Relaxed surfaces of MgCuAs (Pnma)

Miller indices refer to the conventional cell with roughly a = 6.8 Å, b = 4.0 Å, c = 7.5 Å. A slab's termination, or an adsorbate's site, needn't be the most stable one. Unless it was free, the lattice is the bulk crystal's, which may come from another functional.

A (210) slab (16 As, 16 Cu and 16 Mg atoms), relaxed in r2SCAN:
48
Lattice="7.3009 0 0 0 10.3898 0 0 0 23.2666" pbc="T T F"
As 6.338 2.589 7.056
As 4.613 7.783 7.056
Mg 5.07 5.044 7.414
Mg 5.881 10.238 7.414
Cu 4.174 2.104 8.051
Cu 0.377 4.347 8.11
Cu 6.777 7.299 8.051
Cu 3.273 9.542 8.11
Mg 1.287 1.641 8.215
As 2.747 4.039 8.242
Mg 2.363 6.836 8.215
As 0.903 9.234 8.242
As 4.509 0.391 9.764
As 6.442 5.586 9.764
Mg 6.004 2.807 9.861
Mg 4.948 8.002 9.861
Cu 4.073 4.923 10.274
Cu 6.878 10.118 10.274
Cu 3.204 2.492 10.378
Cu 0.447 7.687 10.378
Mg 1.394 4.558 10.788
Mg 2.257 9.753 10.788
As 0.898 1.789 10.985
As 2.753 6.984 10.985
As 4.548 3.405 12.281
As 6.403 8.6 12.281
Mg 5.044 0.637 12.478
Mg 5.907 5.832 12.478
Cu 6.854 2.703 12.889
Cu 4.097 7.898 12.889
Cu 0.423 0.272 12.993
Cu 3.228 5.467 12.993
Mg 2.353 2.387 13.406
Mg 1.297 7.582 13.406
As 0.859 4.804 13.503
As 2.792 9.999 13.503
As 6.398 1.156 15.025
As 4.554 6.351 15.025
Mg 4.938 3.554 15.052
Mg 6.014 8.748 15.052
Cu 4.028 0.848 15.157
Cu 0.524 3.091 15.216
Cu 6.924 6.043 15.157
Cu 3.127 8.286 15.216
Mg 1.42 0.151 15.853
Mg 2.231 5.346 15.853
As 2.688 2.606 16.21
As 0.963 7.801 16.21

A (100) slab (8 As, 8 Cu and 8 Mg atoms), relaxed in r2SCAN:
24
Lattice="3.9527 0 0 0 7.3009 0 0 0 27.334" pbc="T T F"
Mg 0.988 1.307 7.492
Cu 0.988 4.022 8.344
As 2.965 2.684 8.421
As 0.988 6.373 8.591
Cu 2.965 0.395 9.539
Mg 2.965 5.047 9.986
Mg 0.988 2.23 10.595
Cu 0.988 6.858 11.077
As 0.988 4.517 11.931
As 2.965 0.888 12.029
Cu 2.965 3.221 12.895
Mg 2.965 5.939 13.416
Mg 0.988 1.362 13.918
Cu 0.988 4.08 14.439
As 0.988 6.413 15.305
As 2.965 2.784 15.403
Cu 2.965 0.443 16.256
Mg 2.965 5.071 16.739
Mg 0.988 2.254 17.348
Cu 0.988 6.906 17.795
As 2.965 0.928 18.743
As 0.988 4.617 18.913
Cu 2.965 3.278 18.99
Mg 2.965 5.994 19.842

A (011) slab (12 As, 12 Cu and 12 Mg atoms), relaxed in r2SCAN:
36
Lattice="6.7418 0 0 0 8.3023 0 0 0 24.3009" pbc="T T F"
Mg 3.71 0.001 7.535
Mg 6.403 4.152 7.535
As 5.047 2.073 8.106
As 5.066 6.224 8.106
Cu 0.692 1.665 8.367
Cu 2.679 5.816 8.367
As 1.684 3.759 9.086
As 1.687 7.91 9.086
Cu 4.175 4.072 9.36
Cu 5.938 8.223 9.36
Mg 3.133 1.612 10.177
Mg 0.238 5.763 10.177
Mg 6.437 2.467 10.671
Mg 3.675 6.618 10.671
Cu 2.58 4.063 11.477
Cu 0.791 8.214 11.477
As 5.057 0.294 11.725
As 5.056 4.445 11.725
As 1.686 1.975 12.576
As 1.685 6.126 12.576
Cu 4.161 2.357 12.824
Cu 5.951 6.509 12.824
Mg 0.304 3.953 13.63
Mg 3.066 8.104 13.63
Mg 6.504 0.657 14.124
Mg 3.609 4.808 14.124
Cu 2.567 2.348 14.941
Cu 0.804 6.499 14.941
As 5.058 2.661 15.215
As 5.055 6.812 15.215
Cu 4.063 0.604 15.934
Cu 6.049 4.755 15.934
As 1.676 0.196 16.195
As 1.695 4.347 16.195
Mg 0.339 2.268 16.766
Mg 3.032 6.419 16.766

A (111) slab (16 As, 16 Cu and 16 Mg atoms), relaxed in r2SCAN:
48
Lattice="7.8151 0 0 1.9992 8.058 0 0 0 26.2114" pbc="T T F"
Mg 6.454 7.005 7.535
Cu 9.664 8.049 7.607
Cu 4.488 4.825 7.899
As 3.903 7.143 7.875
As 2.887 3.052 7.976
Mg 1.804 5.361 8.57
As 5.848 0.797 8.706
Mg 8.178 2.497 8.654
As 6.865 4.773 8.724
Cu 5.014 2.983 9.437
Mg 3.042 0.901 9.583
Cu 2.182 7.878 10.024
Cu 7.654 6.741 10.193
Mg 4.576 5.685 10.351
Cu 2.729 3.491 10.515
As 0.908 1.818 11.242
As 1.946 5.777 11.284
Mg 7.466 4.168 11.423
Mg 6.082 1.026 11.661
As 4.889 3.371 11.92
As 5.847 7.432 11.86
Cu 3.08 1.665 12.453
Mg 3.2 7.559 12.816
Cu 7.947 6.481 12.897
Cu 5.684 5.306 13.314
Mg 2.616 4.228 13.396
Cu 0.737 2.065 13.758
As 6.743 0.358 14.291
As 7.784 4.355 14.351
Mg 5.55 2.703 14.55
Mg 6.165 7.619 14.789
As 3.87 6.01 14.927
As 2.908 1.911 14.969
Cu 1.088 0.239 15.696
Mg 9.055 6.102 15.861
Cu 5.977 5.046 16.019
Cu 3.634 3.909 16.187
Mg 0.775 2.828 16.629
Cu 6.618 0.746 16.775
As 5.784 2.933 17.505
As 6.766 7.014 17.487
Mg 3.454 1.232 17.558
Mg 4.012 6.426 17.641
As 0.93 0.677 18.235
As 1.913 4.644 18.336
Cu 9.144 6.962 18.313
Cu 3.967 3.738 18.604
Mg 7.177 4.782 18.676
